Relaxed crystal structures

Ti7N8 (Fm-3m), relaxed in r2SCAN:
{"group": "Fm-3m", "cell": {"a": 8.402}, "sites": [["Ti", "4b", 0.5, 0.5, 0.5], ["Ti", "24d", 0, 0.25, 0.25], ["N", "24e", 0.2572, 0, 0], ["N", "8c", 0.25, 0.25, 0.25]]}

Ti10C9N (P4/m), relaxed in r2SCAN:
{"group": "P4/m", "cell": {"a": 6.828, "c": 4.315}, "sites": [["Ti", "4j", 0.0997, 0.3003, 0], ["Ti", "1c", 0.5, 0.5, 0], ["Ti", "1b", 0, 0, 0.5], ["Ti", "4k", 0.3994, 0.2004, 0.5], ["C", "4j", 0.4001, 0.199, 0], ["C", "4k", 0.0997, 0.298, 0.5], ["C", "1d", 0.5, 0.5, 0.5], ["N", "1a", 0, 0, 0]]}

Ti8C7N (P4332), relaxed in r2SCAN:
{"group": "P4_332", "cell": {"a": 8.629}, "sites": [["Ti", "8c", 0.3748, 0.3748, 0.3748], ["Ti", "24e", 0.1249, 0.3751, 0.1251], ["C", "4a", 0.125, 0.125, 0.125], ["C", "12d", 0.125, 0.3746, 0.8754], ["C", "12d", 0.125, 0.6255, 0.6245], ["N", "4b", 0.625, 0.625, 0.625]]}

Ti7C6N (R-3), relaxed in r2SCAN:
{"group": "R-3", "cell": {"a": 8.07, "c": 7.47}, "sites": [["Ti", "3b", 0, 0, 0.5], ["Ti", "18f", 0.4289, 0.1428, 0.5001], ["C", "18f", 0.4281, 0.1424, 0.0004], ["N", "3a", 0, 0, 0]]}

Ti7C6N (C2/m), relaxed in r2SCAN:
{"group": "C2/m", "cell": {"a": 9.649, "b": 4.309, "c": 6.822, "beta": 98.15}, "sites": [["Ti", "2b", 0, 0.5, 0], ["Ti", "4i", 0.643, 0, 0.4282], ["Ti", "4i", 0.9291, 0, 0.2862], ["Ti", "4i", 0.7854, 0, 0.8569], ["C", "4i", 0.142, 0, 0.4286], ["C", "4i", 0.4282, 0, 0.2834], ["C", "4i", 0.2863, 0, 0.858], ["N", "2a", 0, 0, 0]]}

Ti7C6N (Immm), relaxed in r2SCAN:
{"group": "Immm", "cell": {"a": 3.05, "b": 4.311, "c": 21.366}, "sites": [["Ti", "2d", 0.5, 0, 0.5], ["Ti", "4j", 0.5, 0, 0.0723], ["Ti", "4j", 0.5, 0, 0.2146], ["Ti", "4j", 0.5, 0, 0.3569], ["C", "4i", 0, 0, 0.1415], ["C", "4i", 0, 0, 0.2858], ["C", "4i", 0, 0, 0.4295], ["N", "2a", 0, 0, 0]]}
